Relaxed crystal structures

FeScF6 (R-3), relaxed in r2SCAN+U:
{"group": "R-3", "cell": {"a": 5.32, "c": 13.727}, "sites": [["Fe", "3a", 0, 0, 0], ["Sc", "3b", 0, 0, 0.5], ["F", "18f", 0.0075, 0.4119, 0.7482]]}

CsFeF3 (C2/c), relaxed in r2SCAN+U:
{"group": "C2/c", "cell": {"a": 6.255, "b": 10.99, "c": 5.367, "beta": 92.04}, "sites": [["Cs", "4e", 0, 0.3311, 0.25], ["Fe", "4a", 0, 0, 0], ["F", "4e", 0, 0.8527, 0.25], ["F", "8f", 0.219, 0.0719, 0.2387]]}

LiFeF4 (Cmmm), relaxed in r2SCAN+U:
{"group": "Cmmm", "cell": {"a": 6.634, "b": 6.378, "c": 3.065}, "sites": [["Fe", "2a", 0, 0, 0], ["Li", "2c", 0.5, 0, 0.5], ["F", "4h", 0.1907, 0, 0.5], ["F", "4i", 0, 0.2947, 0]]}

FeAlF5 (Immm), relaxed in r2SCAN+U:
{"group": "Immm", "cell": {"a": 7.476, "b": 6.206, "c": 3.563}, "sites": [["Al", "2a", 0, 0, 0], ["Fe", "2b", 0, 0.5, 0.5], ["F", "2c", 0.5, 0.5, 0], ["F", "4e", 0.2395, 0, 0], ["F", "4g", 0, 0.2926, 0]]}

NaFeF4 (Cmmm), relaxed in r2SCAN+U:
{"group": "Cmmm", "cell": {"a": 7.14, "b": 6.87, "c": 3.142}, "sites": [["Fe", "2a", 0, 0, 0], ["Na", "2c", 0.5, 0, 0.5], ["F", "4h", 0.1756, 0, 0.5], ["F", "4i", 0, 0.2718, 0]]}

CaFeF6 (P-1), relaxed in r2SCAN+U:
{"group": "P-1", "cell": {"a": 5.522, "b": 5.829, "c": 5.6, "alpha": 55.99, "beta": 53.77, "gamma": 53.93}, "sites": [["Fe", "1a", 0, 0, 0], ["Ca", "1h", 0.5, 0.5, 0.5], ["F", "2i", 0.9097, 0.6456, 0.2151], ["F", "2i", 0.2141, 0.9236, 0.6362], ["F", "2i", 0.633, 0.2166, 0.9355]]}

Li2FeF6 (C2/m), relaxed in r2SCAN+U:
{"group": "C2/m", "cell": {"a": 4.936, "b": 8.242, "c": 4.387, "beta": 90.05}, "sites": [["Fe", "2a", 0, 0, 0], ["Li", "4h", 0, 0.3421, 0.5], ["F", "4i", 0.3219, 0, 0.255], ["F", "8j", 0.853, 0.1553, 0.2368]]}

FeGaF6 (R-3), relaxed in r2SCAN+U:
{"group": "R-3", "cell": {"a": 5.014, "c": 13.289}, "sites": [["Fe", "3a", 0, 0, 0], ["Ga", "3b", 0, 0, 0.5], ["F", "18f", 0.995, 0.3813, 0.7511]]}

LiFeF4 (Cmmm), relaxed in HSE06:
{"group": "Cmmm", "cell": {"a": 6.8, "b": 6.395, "c": 3.06}, "sites": [["Fe", "2a", 0, 0, 0], ["Li", "2c", 0.5, 0, 0.5], ["F", "4h", 0.1857, 0, 0.5], ["F", "4i", 0, 0.2933, 0]]}
